Relaxed crystal structures

Na2C12(BH4) (P3m1), relaxed in r2SCAN+rVV10:
{"group": "P3m1", "cell": {"a": 4.281, "c": 10.903}, "sites": [["B", "1a", 0, 0, 0.5005], ["H", "1a", 0, 0, 0.6127], ["H", "3d", 0.1541, 0.8459, 0.4613], ["Na", "1b", "1/3", "2/3", 0.6449], ["Na", "1c", "2/3", "1/3", 0.3604], ["C", "6e", 0.3333, 0, 0.8536], ["C", "6e", 0.3333, 0, 0.1532]]}

Na3C7H2 (P321), relaxed in r2SCAN+rVV10:
{"group": "P321", "cell": {"a": 6.571, "c": 13.599}, "sites": [["Na", "1b", 0, 0, 0.5], ["Na", "3f", 0.4997, 0, 0.5], ["Na", "2d", "1/3", "2/3", 0.706], ["Na", "6g", 0.8406, 0.6613, 0.7089], ["H", "2d", "1/3", "2/3", 0.3914], ["H", "6g", 0.1631, 0.3331, 0.6098], ["C", "2d", "1/3", "2/3", 0.8865], ["C", "2d", "1/3", "2/3", 0.1196], ["C", "6g", 0.1903, 0.2378, 0.8842], ["C", "6g", 0.4759, 0.095, 0.8823], ["C", "6g", 0.8097, 0.7622, 0.8852], ["C", "6g", 0.5236, 0.9045, 0.8833]]}

Na2C13(BH4) (P3), relaxed in r2SCAN+rVV10:
{"group": "P3", "cell": {"a": 8.9, "c": 10.881}, "sites": [["B", "1a", 0, 0, 0.5012], ["B", "3d", 0.5099, 0.0034, 0.4978], ["H", "1a", 0, 0, 0.6135], ["H", "3d", 0.5135, 0.0149, 0.6098], ["H", "3d", 0.0739, 0.9252, 0.4616], ["H", "3d", 0.5812, 0.9233, 0.4644], ["H", "3d", 0.5835, 0.1469, 0.4494], ["H", "3d", 0.3592, 0.926, 0.461], ["Na", "1c", "2/3", "1/3", 0.6305], ["Na", "3d", 0.1294, 0.3239, 0.6441], ["Na", "1b", "1/3", "2/3", 0.3723], ["Na", "3d", 0.3277, 0.1435, 0.3619], ["C", "1b", "1/3", "2/3", 0.8549], ["C", "1c", "2/3", "1/3", 0.8566], ["C", "3d", 0.1282, 0.1791, 0.8552], ["C", "3d", 0.3591, 0.1025, 0.8539], ["C", "3d", 0.5895, 0.0257, 0.8561], ["C", "3d", 0.2821, 0.7947, 0.8562], ["C", "3d", 0.8718, 0.8208, 0.8541], ["C", "3d", 0.6407, 0.8978, 0.8571], ["C", "3d", 0.4105, 0.9744, 0.8559], ["C", "3d", 0.7178, 0.205, 0.8547], ["C", "1b", "1/3", "2/3", 0.1486], ["C", "1c", "2/3", "1/3", 0.1501], ["C", "3d", 0.1792, 0.1282, 0.1506], ["C", "3d", 0.1025, 0.3591, 0.1519], ["C", "3d", 0.0257, 0.5895, 0.1505], ["C", "3d", 0.7946, 0.2821, 0.1492], ["C", "3d", 0.8208, 0.8717, 0.1518], ["C", "3d", 0.8978, 0.6407, 0.1484], ["C", "3d", 0.9744, 0.4104, 0.1507], ["C", "3d", 0.205, 0.7179, 0.151]]}

Na2C13(BH4) (P3), relaxed in optB86b-vdW:
{"group": "P3", "cell": {"a": 8.941, "c": 10.919}, "sites": [["B", "1a", 0, 0, 0.5009], ["B", "3d", 0.51, 0.0034, 0.4979], ["H", "1a", 0, 0, 0.6136], ["H", "3d", 0.5134, 0.015, 0.6103], ["H", "3d", 0.0747, 0.9255, 0.4612], ["H", "3d", 0.5811, 0.9225, 0.4647], ["H", "3d", 0.5846, 0.1473, 0.4494], ["H", "3d", 0.359, 0.9263, 0.4608], ["Na", "1c", "2/3", "1/3", 0.6321], ["Na", "3d", 0.131, 0.3245, 0.6449], ["Na", "1b", "1/3", "2/3", 0.37], ["Na", "3d", 0.328, 0.1439, 0.3598], ["C", "1b", "1/3", "2/3", 0.8563], ["C", "1c", "2/3", "1/3", 0.8581], ["C", "3d", 0.1282, 0.1791, 0.8566], ["C", "3d", 0.3591, 0.1025, 0.8553], ["C", "3d", 0.5895, 0.0257, 0.8575], ["C", "3d", 0.2821, 0.7947, 0.8575], ["C", "3d", 0.8718, 0.8208, 0.8555], ["C", "3d", 0.6407, 0.8978, 0.8584], ["C", "3d", 0.4105, 0.9745, 0.8572], ["C", "3d", 0.7179, 0.205, 0.8562], ["C", "1b", "1/3", "2/3", 0.1462], ["C", "1c", "2/3", "1/3", 0.1475], ["C", "3d", 0.1791, 0.1282, 0.148], ["C", "3d", 0.1025, 0.3591, 0.1494], ["C", "3d", 0.0257, 0.5895, 0.148], ["C", "3d", 0.7946, 0.2821, 0.1467], ["C", "3d", 0.8207, 0.8717, 0.1492], ["C", "3d", 0.8978, 0.6407, 0.1459], ["C", "3d", 0.9744, 0.4104, 0.1482], ["C", "3d", 0.205, 0.718, 0.1485]]}

K6Na6C28H9 (P3), relaxed in r2SCAN+rVV10:
{"group": "P3", "cell": {"a": 6.532, "c": 17.163}, "sites": [["K", "3d", 0.3328, 0.9916, 0.7395], ["H", "1a", 0, 0, 0.6442], ["H", "1b", "1/3", "2/3", 0.6414], ["H", "1c", "2/3", "1/3", 0.6436], ["Na", "3d", 0.6671, 0.0001, 0.5646], ["H", "3d", 0.3334, 0.001, 0.4879], ["Na", "1a", 0, 0, 0.4106], ["Na", "1b", "1/3", "2/3", 0.41], ["Na", "1c", "2/3", "1/3", 0.4124], ["H", "3d", 0.6664, -0.0019, 0.3327], ["K", "3d", 0.9911, 0.331, 0.2361], ["C", "1b", "1/3", "2/3", 0.8917], ["C", "1c", "2/3", "1/3", 0.8944], ["C", "3d", 0.1905, 0.2379, 0.8939], ["C", "3d", 0.4758, 0.0952, 0.8959], ["C", "3d", 0.8092, 0.7619, 0.8957], ["C", "3d", 0.5239, 0.9051, 0.8932], ["C", "1b", "1/3", "2/3", 0.0816], ["C", "1c", "2/3", "1/3", 0.0841], ["C", "3d", 0.2379, 0.1906, 0.0816], ["C", "3d", 0.0951, 0.4758, 0.0799], ["C", "3d", 0.7619, 0.8092, 0.0799], ["C", "3d", 0.9052, 0.524, 0.0824]]}

Na3C26(BH4)2 (P3), relaxed in r2SCAN+rVV10:
{"group": "P3", "cell": {"a": 8.875, "c": 10.86}, "sites": [["B", "1a", 0, 0, 0.4984], ["B", "3d", 0.5022, -0.0109, 0.4937], ["H", "1a", 0, 0, 0.6108], ["H", "3d", 0.4841, -0.0495, 0.6032], ["H", "3d", 0.0795, 0.9312, 0.4576], ["H", "3d", 0.5841, 0.9309, 0.4418], ["H", "3d", 0.5777, 0.148, 0.4876], ["H", "3d", 0.3613, 0.923, 0.4417], ["Na", "3d", 0.1673, 0.3537, 0.6175], ["Na", "3d", 0.3527, 0.1682, 0.3877], ["C", "1b", "1/3", "2/3", 0.8515], ["C", "1c", "2/3", "1/3", 0.8495], ["C", "3d", 0.1282, 0.1794, 0.8505], ["C", "3d", 0.3592, 0.1028, 0.8505], ["C", "3d", 0.5897, 0.0261, 0.8517], ["C", "3d", 0.2822, 0.795, 0.8522], ["C", "3d", 0.8717, 0.8204, 0.8501], ["C", "3d", 0.641, 0.8978, 0.8523], ["C", "3d", 0.4105, 0.9747, 0.8519], ["C", "3d", 0.7177, 0.2052, 0.8501], ["C", "1b", "1/3", "2/3", 0.1599], ["C", "1c", "2/3", "1/3", 0.1576], ["C", "3d", 0.1794, 0.1282, 0.1583], ["C", "3d", 0.1029, 0.3592, 0.1586], ["C", "3d", 0.0262, 0.5898, 0.1579], ["C", "3d", 0.795, 0.2822, 0.1569], ["C", "3d", 0.8203, 0.8717, 0.1587], ["C", "3d", 0.8978, 0.641, 0.1566], ["C", "3d", 0.9747, 0.4105, 0.1578], ["C", "3d", 0.2052, 0.7177, 0.1592]]}

Na6AlB26N26H6(BH4)3 (P3), relaxed in r2SCAN+rVV10:
{"group": "P3", "cell": {"a": 9.021, "c": 11.115}, "sites": [["Al", "1a", 0, 0, 0.4977], ["H", "3d", 0.1882, 0.0938, 0.5886], ["H", "3d", 0.0921, 0.1808, 0.4107], ["B", "3d", 0.4907, 0.983, 0.48], ["H", "3d", 0.4655, 0.9296, 0.5846], ["H", "3d", 0.5708, 0.9298, 0.4248], ["H", "3d", 0.5688, 0.1399, 0.4849], ["H", "3d", 0.356, 0.929, 0.4269], ["Na", "3d", 0.1736, 0.3448, 0.583], ["Na", "3d", 0.3439, 0.1726, 0.4132], ["N", "1b", "1/3", "2/3", 0.8479], ["B", "1c", "2/3", "1/3", 0.8471], ["B", "3d", 0.1277, 0.1786, 0.8521], ["B", "3d", 0.3587, 0.1028, 0.8496], ["B", "3d", 0.5898, 0.0261, 0.8463], ["B", "3d", 0.2823, 0.7952, 0.8484], ["N", "3d", 0.8717, 0.8205, 0.8551], ["N", "3d", 0.6413, 0.8974, 0.845], ["N", "3d", 0.4101, 0.9743, 0.8478], ["N", "3d", 0.7179, 0.2051, 0.848], ["B", "1b", "1/3", "2/3", 0.1553], ["N", "1c", "2/3", "1/3", 0.1547], ["B", "3d", 0.1785, 0.1276, 0.151], ["B", "3d", 0.1029, 0.3588, 0.1532], ["B", "3d", 0.0263, 0.59, 0.1566], ["B", "3d", 0.7953, 0.2824, 0.1543], ["N", "3d", 0.8204, 0.8716, 0.1479], ["N", "3d", 0.8973, 0.6413, 0.1579], ["N", "3d", 0.9742, 0.4101, 0.155], ["N", "3d", 0.2051, 0.7179, 0.154]]}

Na3C26(BH4)2 (P1), relaxed in r2SCAN+rVV10:
{"group": "P1", "cell": {"a": 8.875, "b": 8.873, "c": 10.944, "alpha": 83.68, "beta": 95.65, "gamma": 119.99}, "sites": [["B", "1a", -0.0483, 0.0421, 0.4902], ["B", "1a", 0.4316, 0.9849, 0.4904], ["B", "1a", -0.0411, 0.5194, 0.5141], ["B", "1a", 0.4208, 0.4936, 0.525], ["H", "1a", -0.0421, 0.0268, 0.6034], ["H", "1a", 0.4212, 0.9294, 0.5982], ["H", "1a", 0.1037, 0.5879, 0.5675], ["H", "1a", 0.3659, 0.576, 0.5711], ["H", "1a", 0.025, 0.9744, 0.4493], ["H", "1a", 0.0222, 0.1971, 0.454], ["H", "1a", 0.8018, 0.9691, 0.448], ["H", "1a", 0.5109, 0.9355, 0.4351], ["H", "1a", -0.1121, 0.6055, 0.5178], ["H", "1a", 0.3827, 0.4903, 0.414], ["H", "1a", 0.5077, 0.1445, 0.4857], ["H", "1a", 0.8691, 0.3748, 0.5656], ["H", "1a", 0.3541, 0.3457, 0.5751], ["H", "1a", 0.2857, 0.93, 0.4395], ["H", "1a", -0.0245, 0.5077, 0.4062], ["H", "1a", 0.578, 0.56, 0.5406], ["Na", "1a", 0.1012, 0.3334, 0.6346], ["Na", "1a", 0.6372, 0.8146, 0.6177], ["Na", "1a", 0.1108, 0.8388, 0.6145], ["Na", "1a", 0.2914, 0.2055, 0.3945], ["Na", "1a", 0.7595, 0.2213, 0.3869], ["Na", "1a", 0.2678, 0.6695, 0.3826], ["C", "1a", 0.1284, 0.1794, 0.8536], ["C", "1a", 0.3592, 0.1031, 0.8509], ["C", "1a", 0.5895, 0.0263, 0.8508], ["C", "1a", 0.8202, 0.9489, 0.8508], ["C", "1a", 0.0511, 0.872, 0.8508], ["C", "1a", 0.2822, 0.7951, 0.8517], ["C", "1a", 0.5125, 0.7179, 0.8517], ["C", "1a", 0.7433, 0.641, 0.8498], ["C", "1a", 0.9738, 0.5638, 0.8512], ["C", "1a", 0.2053, 0.4873, 0.8539], ["C", "1a", 0.4363, 0.4103, 0.8524], ["C", "1a", 0.6664, 0.3336, 0.85], ["C", "1a", 0.897, 0.2564, 0.8519], ["C", "1a", 0.8714, 0.8206, 0.8503], ["C", "1a", 0.6407, 0.8979, 0.851], ["C", "1a", 0.4103, 0.9748, 0.8513], ["C", "1a", 0.1797, 0.0516, 0.8512], ["C", "1a", 0.9486, 0.1283, 0.8523], ["C", "1a", 0.7175, 0.2055, 0.8503], ["C", "1a", 0.4872, 0.2824, 0.851], ["C", "1a", 0.2571, 0.359, 0.8548], ["C", "1a", 0.0254, 0.4358, 0.8529], ["C", "1a", 0.7945, 0.5128, 0.8498], ["C", "1a", 0.5639, 0.5896, 0.8512], ["C", "1a", 0.3332, 0.6669, 0.852], ["C", "1a", 0.1024, 0.7434, 0.8517], ["C", "1a", 0.6798, 0.0993, 0.1583], ["C", "1a", 0.6033, 0.3306, 0.1598], ["C", "1a", 0.5265, 0.5615, 0.1595], ["C", "1a", 0.4494, 0.7922, 0.1579], ["C", "1a", 0.3721, 0.0229, 0.1578], ["C", "1a", 0.2954, 0.2538, 0.1576], ["C", "1a", 0.2184, 0.4845, 0.1576], ["C", "1a", 0.1411, 0.7155, 0.1571], ["C", "1a", 0.0642, 0.9458, 0.1586], ["C", "1a", 0.9875, 0.1764, 0.1581], ["C", "1a", 0.9106, 0.4076, 0.1576], ["C", "1a", 0.8338, 0.6383, 0.1598], ["C", "1a", 0.757, 0.8688, 0.1595], ["C", "1a", 0.3209, 0.8438, 0.1569], ["C", "1a", 0.3981, 0.6126, 0.1579], ["C", "1a", 0.4753, 0.3822, 0.1598], ["C", "1a", 0.5516, 0.1509, 0.1584], ["C", "1a", 0.6289, 0.9199, 0.1591], ["C", "1a", 0.7058, 0.6895, 0.16], ["C", "1a", 0.7827, 0.459, 0.1592], ["C", "1a", 0.8595, 0.2279, 0.1578], ["C", "1a", 0.9362, -0.003, 0.1587], ["C", "1a", 0.0129, 0.7664, 0.1589], ["C", "1a", 0.0901, 0.5359, 0.1571], ["C", "1a", 0.1668, 0.3048, 0.158], ["C", "1a", 0.2438, 0.0739, 0.1579]]}
